Relaxed point defects in Th2Ba2SbAs3 (R-3m)

Each is one defect in a periodic cell, named by the atoms that it adds and removes. Nearby atoms may have rearranged, and its site needn't be the most stable one. Unless it was free, the lattice is the bulk crystal's, which may come from another functional.

One interstitial Th atom (As24Ba16Sb8Th17, charge +4), relaxed in r2SCAN+rVV10:
65
Lattice="-8.9557 -5.1706 7.6442 0 10.3412 7.6442 -8.9557 5.1706 -7.6442" pbc="T T T"
Ba -13.432 2.582 -3.814
Ba -8.996 2.622 -3.827
Ba -11.182 6.401 -3.828
As -4.477 5.107 -1.672
Sb -8.925 5.186 -1.714
As -6.774 9.086 -1.681
As -15.677 1.292 -1.589
As -11.188 1.291 -1.589
As -13.433 5.175 -1.585
As -6.723 1.335 -1.546
As -2.23 1.335 -1.544
As -11.163 9.018 -1.541
As -8.92 12.915 -1.542
Th -4.477 0.004 0.014
Th -6.717 3.838 -0.013
Th -2.237 3.838 -0.012
Th -11.194 3.875 -0.004
Th -8.991 7.772 -0.014
Th -11.193 11.627 0.015
Th -6.748 11.654 -0.015
Th -17.869 0.025 0.061
Th -8.997 0.023 0.059
Th -13.434 7.701 0.064
As -8.925 2.616 1.598
As -11.146 6.467 1.599
As -6.679 6.492 1.589
Sb -13.433 2.584 1.737
Sb -4.477 2.553 1.717
Sb -8.981 10.357 1.713
Th -4.473 7.737 2.702
Ba -15.713 1.268 3.743
Ba -11.153 1.268 3.743
Ba -13.433 5.217 3.742
Ba -8.913 -2.548 3.817
Ba -6.728 1.23 3.816
Ba -8.923 5.185 3.821
Ba -0.032 5.187 3.821
Ba -15.62 9.065 3.82
Ba -11.245 9.064 3.821
Ba -4.477 12.893 3.819
Ba -4.478 4.724 4.127
Ba -7.086 9.269 4.11
Sb -4.477 7.757 5.751
Sb -8.985 0.016 5.93
Sb -13.433 7.725 5.929
As -11.137 3.915 5.968
As -6.747 3.848 6.102
As -8.988 7.744 6.1
Th -13.436 2.594 7.089
Th -6.716 -1.296 7.641
Th -8.919 2.601 7.631
Th -11.161 6.483 7.629
Th -13.432 10.342 7.639
Th -6.718 6.456 7.661
As -8.984 -2.555 9.243
As -11.227 1.316 9.234
As -6.762 1.296 9.243
As -13.435 5.109 9.236
As -4.478 5.202 9.193
As -15.656 9.004 9.241
As -11.208 9.005 9.241
As -6.681 9.025 9.196
As -2.273 9.025 9.196
Sb -8.932 5.185 9.357
Ba -10.82 4.1 11.761

One interstitial Th atom (As24Ba16Sb8Th17, charge +3, atomic moments summing to 0.6 μB), relaxed in r2SCAN+rVV10:
65
Lattice="-8.9557 -5.1706 7.6442 0 10.3412 7.6442 -8.9557 5.1706 -7.6442" pbc="T T T"
Ba -13.432 2.582 -3.814
Ba -8.99 2.622 -3.823
Ba -11.183 6.405 -3.824
As -4.476 5.061 -1.678
Sb -8.932 5.184 -1.714
As -6.814 9.106 -1.689
As -15.674 1.293 -1.588
As -11.191 1.293 -1.587
As -13.433 5.171 -1.583
As -6.719 1.334 -1.547
As -2.234 1.334 -1.546
As -11.163 9.024 -1.542
As -8.924 12.916 -1.541
Th -6.713 3.845 -0.01
Th -2.241 3.844 -0.01
Th -11.191 3.875 0.002
Th -8.982 7.772 -0.011
Th -6.75 11.646 -0.015
Th -17.87 0.025 0.06
Th -8.996 0.023 0.058
Th -13.434 7.701 0.061
As -8.927 2.608 1.6
As -11.156 6.468 1.602
As -6.698 6.481 1.576
Sb -4.478 2.544 1.727
Sb -13.433 2.581 1.731
Sb -8.99 10.361 1.723
Th -4.472 7.75 2.645
Ba -8.919 -2.548 3.82
Ba -6.728 1.234 3.82
Ba -15.694 1.276 3.763
Ba -11.171 1.277 3.763
Ba -13.432 5.191 3.764
Ba -8.916 5.19 3.816
Ba -0.038 5.19 3.817
Ba -15.621 9.061 3.822
Ba -11.244 9.06 3.823
Ba -4.477 12.888 3.814
Ba -4.476 4.749 4.119
Ba -7.071 9.258 4.108
Sb -4.478 7.755 5.765
Sb -8.979 0.013 5.93
Sb -13.433 7.726 5.928
As -11.098 3.933 5.958
As -6.746 3.853 6.101
As -8.985 7.745 6.101
Th -13.436 2.589 7.063
Th -6.719 -1.295 7.646
Th -8.926 2.602 7.634
Th -11.159 6.475 7.628
Th -13.432 10.338 7.642
Th -6.705 6.466 7.656
Th -2.25 6.466 7.655
Th -4.477 10.33 7.652
As -8.982 -2.562 9.246
As -11.208 1.306 9.22
As -6.754 1.297 9.247
As -13.435 5.142 9.22
As -4.478 5.189 9.207
As -15.66 9.008 9.242
As -11.205 9.008 9.241
As -6.69 9.031 9.208
As -2.264 9.031 9.208
Sb -8.922 5.189 9.367
Ba -10.836 4.088 11.757

As in place of one Ba atom (As25Ba15Sb8Th16, charge +1), loosely relaxed in r2SCAN+rVV10:
64
Lattice="-8.9557 -5.1706 7.6442 0 10.3412 7.6442 -8.9557 5.1706 -7.6442" pbc="T T T"
Ba -13.433 2.59 -3.791
Sb -8.991 5.182 -1.793
As -15.672 1.287 -1.606
As -11.195 1.287 -1.606
As -6.686 1.259 -1.627
As -2.27 1.258 -1.626
As -13.434 5.186 -1.577
As -4.477 5.163 -1.65
As -11.369 9.1 -1.6
As -6.775 9.059 -1.645
As -9.003 12.897 -1.6
Th -4.478 0.029 -0.003
Th -11.185 3.861 -0.017
Th -6.711 3.892 -0.046
Th -8.926 7.725 -0.01
Th -13.436 7.674 0.139
Th -11.201 11.677 0.076
As -6.77 6.484 1.468
As -8.934 2.588 1.56
As -11.152 6.436 1.611
Sb -13.434 2.579 1.714
Sb -4.479 2.678 1.734
Sb -8.957 10.316 1.723
Ba -6.683 8.967 3.746
Ba -2.272 8.97 3.748
Ba -15.688 1.292 3.781
Ba -11.178 1.292 3.781
Ba -6.667 1.335 3.787
Ba -2.29 1.333 3.786
Ba -13.433 5.142 3.824
Ba -8.843 5.172 3.764
Ba -0.111 5.174 3.765
Ba -11.172 9.035 3.841
Ba -8.943 12.908 3.809
As -4.47 4.869 4.932
Sb -4.478 7.551 5.812
Sb -8.921 0.012 5.853
Sb -13.434 7.744 5.887
As -11.138 3.888 6
As -6.543 3.929 6.041
As -8.909 7.726 6.043
Th -11.201 -1.279 7.599
Th -6.727 -1.311 7.628
Th -13.434 2.569 7.591
Th -8.982 2.556 7.635
Th -15.685 6.454 7.609
Th -11.182 6.454 7.61
Th -13.434 10.324 7.635
Th -8.951 10.334 7.618
Th -6.713 6.505 7.718
As -11.14 1.315 9.115
As -8.977 -2.583 9.206
As -13.434 5.154 9.19
As -15.678 9.027 9.209
As -11.19 9.028 9.209
As -6.693 9.06 9.241
As -2.263 9.061 9.241
As -6.76 1.264 9.256
As -4.479 5.17 9.273
Sb -8.955 5.146 9.368
Ba -13.433 7.739 11.426
Ba -6.74 3.863 11.486
Ba -8.969 7.739 11.453
Th -8.96 5.164 15.263

As in place of one Ba atom (As25Ba15Sb8Th16, charge -3), relaxed in r2SCAN+rVV10:
64
Lattice="-8.9557 -5.1706 7.6442 0 10.3412 7.6442 -8.9557 5.1706 -7.6442" pbc="T T T"
Ba -6.751 6.48 -3.853
Sb -8.996 5.164 -1.804
As -4.478 5.168 -1.699
As -6.719 9.081 -1.661
As -15.665 1.29 -1.609
As -11.202 1.29 -1.609
As -6.726 1.295 -1.644
As -2.23 1.297 -1.644
As -13.434 5.114 -1.575
As -10.946 9.043 -1.566
As -8.974 12.918 -1.622
Th -4.477 0.033 0.009
Th -11.182 3.881 -0.004
Th -6.703 3.9 -0.042
Th -8.927 7.722 0.011
Th -6.742 11.611 -0.041
As -6.708 6.468 1.479
As -8.934 2.585 1.567
As -11.161 6.425 1.615
Sb -13.433 2.568 1.725
Sb -4.479 2.718 1.686
Sb -8.974 10.349 1.722
Ba -6.684 8.967 3.747
Ba -2.269 8.967 3.749
Ba -4.478 -2.561 3.809
Ba -11.159 1.31 3.792
Ba -13.433 5.164 3.799
Ba -8.857 5.181 3.771
Ba -0.099 5.185 3.772
Ba -11.179 9.036 3.81
Ba -8.974 12.923 3.785
Ba -6.598 1.457 3.878
Ba -2.359 1.457 3.877
As -4.479 4.28 5.307
Sb -8.916 -0.008 5.841
Sb -4.477 7.824 5.85
Sb -13.434 7.751 5.888
As -11.195 3.91 5.984
As -8.933 7.746 6.019
As -6.968 3.868 6.078
Th -11.208 -1.27 7.604
Th -6.73 -1.29 7.642
Th -13.435 2.558 7.595
Th -4.478 2.593 7.631
Th -11.169 6.442 7.603
Th -6.638 6.424 7.571
Th -2.317 6.428 7.574
Th -13.433 10.332 7.625
Th -8.922 10.333 7.617
Th -0.034 10.336 7.617
Th -8.984 2.549 7.658
As -11.208 1.298 9.126
As -8.977 -2.586 9.214
As -13.432 5.175 9.193
As -15.674 9.038 9.21
As -11.193 9.038 9.211
As -6.708 9.046 9.227
As -2.247 9.046 9.229
As -6.749 1.254 9.26
As -4.478 5.169 9.32
Sb -8.938 5.179 9.366
Ba -13.433 7.723 11.431
Ba -8.935 7.752 11.429
Ba -6.733 3.867 11.453

As in place of one Ba atom (As25Ba15Sb8Th16, charge -2, atomic moments summing to 0.5 μB), loosely relaxed in r2SCAN+rVV10:
64
Lattice="-8.9557 -5.1706 7.6442 0 10.3412 7.6442 -8.9557 5.1706 -7.6442" pbc="T T T"
Sb -8.986 5.16 -1.803
As -4.477 5.155 -1.69
As -6.719 9.074 -1.666
As -15.665 1.297 -1.607
As -11.201 1.298 -1.608
As -6.713 1.258 -1.645
As -2.242 1.259 -1.645
As -13.433 5.197 -1.593
As -10.979 9.07 -1.581
As -8.979 12.909 -1.602
Th -11.191 3.894 -0.017
Th -6.699 3.884 -0.046
Th -8.928 7.724 -0.005
Th -6.732 11.605 -0.038
As -6.722 6.457 1.465
As -8.943 2.595 1.555
As -11.184 6.45 1.591
Sb -13.434 2.581 1.713
Sb -4.478 2.65 1.682
Sb -8.95 10.329 1.741
Ba -6.678 8.933 3.745
Ba -2.275 8.935 3.747
Ba -4.478 -2.542 3.832
Ba -15.697 1.304 3.783
Ba -11.169 1.304 3.782
Ba -6.65 1.422 3.825
Ba -2.305 1.421 3.823
Ba -13.433 5.172 3.798
Ba -8.879 5.19 3.768
Ba -0.079 5.193 3.768
Ba -11.178 9.033 3.828
Ba -8.958 12.915 3.792
As -4.482 4.647 5.401
Sb -8.927 -0.01 5.841
Sb -4.476 7.654 5.81
Sb -13.434 7.749 5.896
As -11.193 3.902 5.979
As -8.93 7.738 6.041
As -6.936 3.897 6.061
Th -11.212 -1.286 7.6
Th -6.721 -1.276 7.627
Th -13.435 2.554 7.592
Th -8.982 2.552 7.642
Th -4.478 2.654 7.639
Th -11.179 6.435 7.604
Th -6.674 6.424 7.637
Th -2.28 6.425 7.639
Th -13.433 10.333 7.625
Th -8.937 10.331 7.618
Th -4.478 10.334 7.625
Th -0.019 10.332 7.618
As -11.194 1.287 9.111
As -8.967 -2.576 9.2
As -6.726 1.278 9.237
As -13.433 5.158 9.198
As -15.669 9.032 9.208
As -11.198 9.031 9.209
As -6.71 9.04 9.229
As -2.246 9.041 9.23
Sb -8.961 5.159 9.384
As -4.478 5.182 9.361
Ba -13.434 7.713 11.428
Ba -8.952 7.745 11.437
Ba -6.734 3.863 11.472

As in place of one Th atom (As25Ba16Sb8Th15, charge +1), loosely relaxed in r2SCAN+rVV10:
64
Lattice="-8.9557 -5.1706 7.6442 0 10.3412 7.6442 -8.9557 5.1706 -7.6442" pbc="T T T"
Ba -8.932 2.608 -3.833
Sb -8.895 5.216 -1.786
As -10.998 1.387 -1.72
As -15.868 1.239 -1.638
As -6.686 1.317 -1.614
As -2.306 1.318 -1.617
As -13.437 5.132 -1.573
As -4.458 5.203 -1.617
As -11.182 9.029 -1.588
As -6.691 9.096 -1.644
As -8.97 12.909 -1.599
Th -11.122 3.828 -0.076
Th -8.944 0.002 0.004
Th -15.659 3.882 0.036
Th -6.692 3.893 -0.019
Th -13.412 7.735 -0.006
Th -8.95 7.747 0.008
Sb -13.346 2.074 1.337
As -8.927 2.614 1.595
As -11.164 6.418 1.604
As -6.698 6.478 1.572
Sb -4.471 2.589 1.735
Sb -8.939 10.352 1.726
Ba -13.403 -2.52 3.778
Ba -11.151 1.282 3.787
Ba -6.7 1.274 3.82
Ba -2.249 1.276 3.822
Ba -15.622 1.367 3.798
Ba -13.361 5.189 3.836
Ba -8.896 5.175 3.821
Ba -4.476 5.17 3.82
Ba -0.039 5.167 3.815
Ba -15.65 8.972 3.824
Ba -6.705 9.064 3.822
Ba -2.254 9.06 3.812
Ba -11.158 9.068 3.863
Ba -13.405 12.869 3.852
Sb -8.918 -0.032 5.912
Sb -4.475 7.748 5.898
As -11.164 3.911 6.029
As -8.933 7.735 6.05
As -6.701 3.857 6.064
Sb -13.389 8.134 6.201
Th -11.202 -1.278 7.636
Th -13.408 2.605 7.643
Th -8.951 2.583 7.627
Th -15.678 6.429 7.6
Th -2.257 6.438 7.641
As -14.486 10.298 7.604
Th -4.52 10.337 7.638
Th -0.183 10.335 7.638
Th -6.693 6.446 7.652
Th -11.133 6.526 7.719
As -8.957 -2.58 9.235
As -11.182 1.3 9.222
As -13.446 5.205 9.215
As -2.306 9.015 9.25
As -6.687 1.217 9.268
As -4.468 5.134 9.257
As -6.686 9.021 9.252
As -15.86 9.077 9.255
Sb -8.907 5.118 9.404
As -10.989 8.955 9.355
Ba -8.93 7.729 11.463

As in place of one Th atom (As25Ba16Sb8Th15, charge +3), loosely relaxed in r2SCAN+rVV10:
64
Lattice="-8.9557 -5.1706 7.6442 0 10.3412 7.6442 -8.9557 5.1706 -7.6442" pbc="T T T"
Th -8.981 5.187 -7.597
Ba -8.974 2.582 -3.775
Ba -4.48 2.518 -3.706
Sb -8.899 5.234 -1.785
As -15.649 1.443 -1.618
As -11.219 1.443 -1.619
As -4.474 5.186 -1.612
As -11.18 9.092 -1.561
As -6.704 9.052 -1.636
As -6.751 1.318 -1.533
As -2.204 1.32 -1.535
As -13.434 5.227 -1.549
As -8.919 12.972 -1.539
Sb -13.436 1.507 -0.128
Th -8.932 0.012 0.045
Th -4.476 0.029 0.033
Th -6.71 3.917 0.031
Th -2.243 3.917 0.034
Th -11.133 4.041 -0.042
Th -8.941 7.807 0.011
Th -4.482 7.766 0.02
Th -6.734 11.602 0.022
As -9.057 2.652 1.589
As -11.204 6.467 1.628
As -6.73 6.486 1.598
Sb -4.478 2.627 1.759
Sb -8.969 10.35 1.767
Ba -4.477 -2.489 3.767
Ba -15.566 1.346 3.769
Ba -11.301 1.35 3.766
Ba -6.735 1.357 3.828
Ba -2.22 1.355 3.826
Ba -13.432 5.179 3.837
Ba -8.94 5.218 3.847
Ba -4.478 5.212 3.848
Ba -0.016 5.22 3.847
Ba -8.934 -2.584 3.869
Ba -15.655 9.09 3.857
Ba -11.213 9.09 3.859
Ba -6.726 9.062 3.853
Ba -2.226 9.062 3.857
Sb -9.015 0.067 5.861
Sb -13.434 7.767 5.932
Sb -4.478 7.795 5.932
As -11.208 3.88 6.011
As -6.73 3.922 6.084
As -8.988 7.802 6.1
Th -6.781 -1.128 7.604
Th -8.967 2.637 7.659
Th -4.477 2.665 7.663
Th -11.175 6.433 7.661
Th -6.716 6.499 7.669
Th -2.24 6.498 7.668
As -13.436 9.229 8.274
As -8.851 -2.519 9.239
As -11.184 1.319 9.24
As -13.43 5.202 9.246
As -6.707 1.299 9.272
As -4.478 5.226 9.272
As -6.731 9.095 9.26
As -2.225 9.093 9.26
Sb -8.943 5.183 9.414
As -15.743 9.004 9.388
As -11.13 9.004 9.385

As in place of one Th atom (As25Ba16Sb8Th15, charge -1), relaxed in r2SCAN+rVV10:
64
Lattice="-8.9557 -5.1706 7.6442 0 10.3412 7.6442 -8.9557 5.1706 -7.6442" pbc="T T T"
Ba -8.885 2.6 -3.839
Ba -11.205 6.433 -3.815
As -10.975 1.398 -1.709
Sb -8.935 5.189 -1.743
As -15.775 1.246 -1.579
As -6.657 1.307 -1.616
As -2.275 1.316 -1.614
As -13.451 5.135 -1.594
As -4.474 5.179 -1.612
As -11.19 9.037 -1.606
As -6.724 9.048 -1.609
As -8.981 12.92 -1.611
Th -11.179 3.781 -0.052
As -14.244 0.025 0.007
Th -6.702 3.871 -0.017
Th -13.421 7.733 0
Th -8.964 7.741 0.013
Th -11.197 11.611 -0.003
Th -15.663 3.88 0.05
Sb -13.461 2.42 1.632
As -8.933 2.595 1.601
As -11.185 6.434 1.593
As -6.71 6.458 1.586
Sb -4.47 2.584 1.742
Sb -8.94 10.347 1.721
Ba -13.373 -2.529 3.761
Ba -15.668 1.323 3.816
Ba -11.183 1.252 3.762
Ba -6.711 1.267 3.812
Ba -13.415 5.163 3.816
Ba -8.94 5.164 3.816
Ba -4.483 5.167 3.814
Ba -0.011 5.168 3.817
Ba -15.661 9.005 3.819
Ba -6.709 9.057 3.815
Ba -11.18 9.07 3.863
Ba -13.369 12.859 3.868
Sb -8.945 -0.011 5.912
Sb -4.467 7.749 5.89
As -11.184 3.889 6.036
As -6.707 3.867 6.041
As -8.928 7.733 6.026
Sb -13.454 7.906 5.999
Th -11.202 -1.284 7.633
Th -13.422 2.597 7.631
Th -8.963 2.593 7.62
Th -15.656 6.453 7.578
Th -6.703 6.453 7.646
Th -8.979 10.332 7.639
Th -4.499 10.338 7.639
Th -0.105 10.338 7.64
Th -11.177 6.546 7.679
As -8.983 -2.584 9.245
As -11.191 1.292 9.234
As -6.723 1.284 9.24
As -13.449 5.193 9.225
As -4.472 5.151 9.242
As -6.654 9.017 9.244
As -2.274 9.015 9.243
As -15.773 9.099 9.216
As -10.966 8.927 9.342
Sb -8.931 5.141 9.379
Ba -11.201 3.899 11.446
Ba -8.881 7.728 11.472

As in place of one Th atom (As25Ba16Sb8Th15, charge +2, atomic moments summing to 0.3 μB), relaxed in r2SCAN+rVV10:
64
Lattice="-8.9557 -5.1706 7.6442 0 10.3412 7.6442 -8.9557 5.1706 -7.6442" pbc="T T T"
Ba -8.965 2.595 -3.784
Ba -11.167 6.52 -3.811
Ba -4.478 2.534 -3.706
Sb -8.915 5.218 -1.761
As -15.716 1.438 -1.621
As -11.157 1.439 -1.62
As -4.476 5.193 -1.606
As -11.185 9.096 -1.563
As -6.708 9.058 -1.623
As -6.741 1.32 -1.54
As -2.214 1.321 -1.541
As -13.433 5.231 -1.544
As -8.926 12.974 -1.543
Sb -13.437 1.483 -0.167
Th -8.925 0.023 0.049
Th -4.477 0.033 0.035
Th -6.711 3.919 0.023
Th -2.244 3.92 0.025
Th -11.163 4.022 0.001
Th -8.935 7.803 0.002
Th -4.477 7.775 0.017
Th -6.728 11.611 0.013
Th -0.03 0.025 0.051
As -9.029 2.651 1.605
As -11.193 6.488 1.62
As -6.724 6.489 1.6
Sb -4.478 2.624 1.765
Sb -8.969 10.353 1.761
Ba -15.569 1.349 3.747
Ba -11.298 1.347 3.745
Ba -4.478 -2.5 3.796
Ba -6.744 1.351 3.834
Ba -13.432 5.158 3.799
Ba -8.943 5.219 3.848
Ba -4.477 5.211 3.846
Ba -0.011 5.22 3.849
Ba -6.73 9.068 3.849
Ba -8.945 -2.571 3.859
Ba -15.659 9.088 3.857
Ba -11.208 9.09 3.858
Sb -8.996 0.05 5.886
Sb -13.434 7.74 5.9
Sb -4.478 7.798 5.929
As -11.203 3.885 6.02
As -6.726 3.926 6.082
As -8.984 7.803 6.1
Th -6.748 -1.15 7.644
Th -8.975 2.634 7.648
Th -4.478 2.662 7.672
Th -11.182 6.439 7.655
Th -6.715 6.501 7.669
Th -2.24 6.501 7.668
As -13.436 9.222 8.275
As -8.881 -2.518 9.25
As -11.187 1.32 9.246
As -6.718 1.317 9.264
As -13.434 5.21 9.254
As -4.477 5.232 9.277
As -6.717 9.088 9.265
As -2.24 9.087 9.264
Sb -8.942 5.185 9.407
As -15.757 9.006 9.39
As -11.113 9.003 9.385
Ba -11.18 3.899 11.495

As in place of one Th atom (As25Ba16Sb8Th15, charge +4, atomic moments summing to 0.5 μB), loosely relaxed in r2SCAN+rVV10:
64
Lattice="-8.9557 -5.1706 7.6442 0 10.3412 7.6442 -8.9557 5.1706 -7.6442" pbc="T T T"
Ba -8.956 2.596 -3.787
Ba -4.477 2.511 -3.692
Sb -8.888 5.237 -1.784
As -15.644 1.424 -1.618
As -11.221 1.423 -1.622
As -4.476 5.19 -1.612
As -11.185 9.079 -1.555
As -6.7 9.058 -1.634
As -6.752 1.316 -1.536
As -2.202 1.317 -1.536
As -13.433 5.167 -1.518
As -8.919 12.973 -1.541
Sb -13.432 1.506 -0.18
Th -8.909 0.021 0.031
Th -4.477 0.022 0.033
Th -0.046 0.022 0.032
Th -6.699 3.92 0.038
Th -2.256 3.921 0.038
Th -11.101 4.042 -0.028
Th -8.939 7.811 0.016
Th -4.478 7.768 0.03
Th -6.735 11.594 0.012
As -9.049 2.636 1.598
As -11.202 6.46 1.638
As -6.729 6.487 1.594
Sb -4.478 2.617 1.759
Sb -8.96 10.361 1.769
Ba -4.477 -2.503 3.744
Ba -15.561 1.37 3.777
Ba -11.304 1.37 3.778
Ba -6.729 1.353 3.832
Ba -2.228 1.352 3.832
Ba -4.479 5.209 3.85
Ba -11.2 9.087 3.835
Ba -8.954 -2.574 3.858
Ba -13.434 5.224 3.871
Ba -8.928 5.216 3.851
Ba -0.026 5.216 3.851
Ba -6.717 9.056 3.85
Ba -2.239 9.058 3.851
Sb -9.023 0.068 5.863
Sb -4.478 7.793 5.94
As -11.21 3.888 6.01
Sb -13.434 7.845 5.97
As -6.726 3.908 6.091
As -8.992 7.803 6.102
Th -6.81 -1.128 7.618
Th -8.973 2.641 7.661
Th -4.477 2.651 7.67
Th -11.176 6.424 7.655
Th -6.717 6.491 7.658
Th -2.239 6.49 7.659
As -13.434 9.266 8.263
As -8.862 -2.534 9.244
As -11.183 1.317 9.24
As -13.434 5.21 9.238
As -6.71 1.292 9.282
As -4.479 5.214 9.265
As -6.749 9.091 9.262
As -2.206 9.091 9.261
Sb -8.952 5.192 9.414
As -15.676 9.006 9.373
As -11.192 9.006 9.368
Ba -6.713 3.916 11.48

Sb in place of one Ba atom (As24Ba15Sb9Th16, charge +1), loosely relaxed in r2SCAN+rVV10:
64
Lattice="-8.9557 -5.1706 7.6442 0 10.3412 7.6442 -8.9557 5.1706 -7.6442" pbc="T T T"
Ba -8.978 2.59 -3.822
Ba -6.731 6.461 -3.836
Sb -8.956 5.181 -1.729
As -15.676 1.298 -1.583
As -11.204 1.298 -1.585
As -6.7 1.265 -1.611
As -2.267 1.266 -1.611
As -13.438 5.167 -1.568
As -4.482 5.156 -1.602
As -6.754 9.048 -1.6
As -8.97 12.905 -1.58
As -11.149 9.015 -1.514
Th -6.723 3.813 -0.064
Th -13.44 0.002 0.004
Th -11.19 3.869 0.016
Th -13.441 7.757 0.021
Th -8.998 7.772 0.001
Th -11.207 11.604 0.011
Th -6.726 11.634 0.009
As -8.927 2.588 1.594
As -11.165 6.443 1.62
As -6.601 6.406 1.63
Sb -13.44 2.586 1.745
Sb -4.482 2.652 1.756
Sb -8.944 10.327 1.766
Sb -4.489 5.465 3.081
Ba -8.945 -2.58 3.822
Ba -4.485 -2.58 3.83
Ba -11.193 1.291 3.806
Ba -13.439 5.175 3.82
Ba -11.19 9.039 3.841
Ba -6.707 9.019 3.837
Ba -2.26 9.02 3.838
Ba -6.691 1.348 3.868
Ba -2.275 1.35 3.869
Ba -8.893 5.153 3.857
Ba -0.079 5.152 3.859
Sb -4.483 7.594 5.803
Sb -8.968 0.012 5.914
Sb -13.441 7.753 5.915
As -11.167 3.876 6.046
As -6.779 3.845 6.123
As -8.952 7.733 6.065
Th -13.44 2.635 7.543
Th -11.197 -1.357 7.582
Th -8.927 2.599 7.648
Th -8.964 10.33 7.643
Th -4.484 10.282 7.613
Th -0.006 10.329 7.645
Th -6.733 -1.299 7.658
Th -6.716 6.435 7.655
Th -11.199 6.463 7.651
As -8.993 -2.584 9.238
As -13.44 5.142 9.227
As -15.68 9.04 9.241
As -11.199 9.039 9.24
As -6.695 9.044 9.227
As -2.275 9.044 9.229
As -11.324 1.236 9.278
As -6.758 1.272 9.266
As -4.484 5.166 9.259
Sb -8.98 5.157 9.408
Ba -13.44 7.743 11.432
Ba -6.735 3.871 11.485

Sb in place of one Ba atom (As24Ba15Sb9Th16, charge -1), relaxed in r2SCAN+rVV10:
64
Lattice="-8.9557 -5.1706 7.6442 0 10.3412 7.6442 -8.9557 5.1706 -7.6442" pbc="T T T"
Ba -8.952 2.586 -3.809
Ba -6.72 6.464 -3.813
Sb -8.944 5.166 -1.728
As -15.664 1.295 -1.588
As -11.211 1.296 -1.601
As -6.707 1.278 -1.591
As -2.247 1.296 -1.605
As -13.418 5.19 -1.599
As -4.488 5.153 -1.592
As -6.719 9.038 -1.589
As -8.942 12.914 -1.575
As -11.142 9.046 -1.496
Th -0.009 0.005 0.008
Th -6.733 3.836 0.047
Th -11.206 3.883 -0.004
Th -13.413 7.78 0.009
Th -8.984 7.765 0.007
Th -11.186 11.617 0.023
Th -6.712 11.611 0.007
As -8.998 2.566 1.572
As -11.189 6.441 1.627
As -6.714 6.49 1.553
Sb -13.44 2.581 1.74
Sb -4.372 2.629 1.708
Sb -8.919 10.325 1.788
Sb -5.445 4.836 3.321
Ba -4.484 -2.559 3.829
Ba -11.196 1.283 3.803
Ba -6.681 1.434 3.801
Ba -8.941 5.14 3.815
Ba -13.452 5.176 3.811
Ba -0.11 5.181 3.812
Ba -2.259 8.938 3.793
Ba -11.186 9.038 3.838
Ba -6.663 8.978 3.842
Ba -4.48 12.903 3.824
Ba -2.233 1.383 3.875
Sb -8.9 0.017 5.839
Sb -4.45 7.657 5.9
Sb -13.438 7.75 5.911
As -11.18 3.898 6.012
As -6.703 3.918 6.119
As -8.947 7.742 6.052
Th -6.706 -1.273 7.634
Th -11.141 -1.246 7.593
Th -13.359 2.588 7.612
Th -8.931 2.597 7.614
Th -11.184 6.462 7.641
Th -13.435 10.337 7.644
Th -8.959 10.327 7.64
Th -4.469 10.298 7.628
Th -6.697 6.465 7.662
As -11.107 1.316 9.139
As -8.941 -2.565 9.235
As -6.717 1.274 9.243
As -13.415 5.151 9.239
As -15.665 9.039 9.243
As -11.204 9.035 9.244
As -4.463 5.18 9.281
As -6.705 9.07 9.253
As -2.243 9.066 9.266
Sb -8.966 5.164 9.395
Ba -6.721 3.868 11.465
Ba -8.938 7.747 11.458

Sb in place of one Th atom (As24Ba16Sb9Th15, charge +1), relaxed in r2SCAN+rVV10:
64
Lattice="-8.9557 -5.1706 7.6442 0 10.3412 7.6442 -8.9557 5.1706 -7.6442" pbc="T T T"
Ba -8.939 2.594 -3.809
Sb -8.903 5.219 -1.775
As -15.849 1.29 -1.658
As -11.001 1.39 -1.701
As -6.674 1.31 -1.606
As -2.28 1.31 -1.611
As -13.446 5.146 -1.583
As -4.468 5.191 -1.617
As -11.185 9.035 -1.586
As -6.699 9.087 -1.631
As -8.963 12.912 -1.585
Th -11.124 3.839 -0.086
Th -6.699 3.881 -0.019
Th -2.253 3.89 -0.006
Th -13.418 7.745 -0.003
Th -8.964 7.742 0.016
Th -6.739 11.573 -0.021
Sb -13.387 2.331 1.495
As -8.939 2.605 1.587
As -11.174 6.426 1.61
As -6.711 6.473 1.574
Sb -4.474 2.588 1.735
Sb -8.952 10.34 1.741
As -6.899 14.2 1.665
Ba -13.403 -2.553 3.789
Ba -11.168 1.255 3.766
Ba -6.715 1.282 3.811
Ba -2.251 1.28 3.821
Ba -15.647 1.352 3.814
Ba -13.373 5.162 3.819
Ba -8.918 5.166 3.824
Ba -4.488 5.166 3.823
Ba -0.032 5.166 3.822
Ba -15.65 8.978 3.83
Ba -6.715 9.05 3.834
Ba -2.252 9.054 3.823
Ba -11.172 9.074 3.875
Ba -13.402 12.887 3.855
Sb -8.949 -0.008 5.903
Sb -4.475 7.745 5.908
As -11.175 3.909 6.036
As -6.71 3.859 6.07
As -8.942 7.73 6.057
Sb -13.392 7.992 6.142
Th -13.417 2.586 7.648
Th -8.965 2.588 7.628
Th -2.257 6.441 7.649
Sb -14.303 10.323 7.642
Th -8.969 10.336 7.646
Th -4.522 10.336 7.644
Th -0.177 10.334 7.646
Th -6.734 -1.245 7.664
Th -11.122 6.495 7.733
Th -6.699 6.453 7.661
As -8.961 -2.581 9.228
As -11.185 1.295 9.23
As -13.449 5.187 9.226
As -6.7 1.243 9.273
As -4.471 5.142 9.261
As -11 8.943 9.34
As -6.675 9.019 9.254
As -2.284 9.02 9.255
Sb -8.903 5.112 9.418
Ba -8.941 7.74 11.453
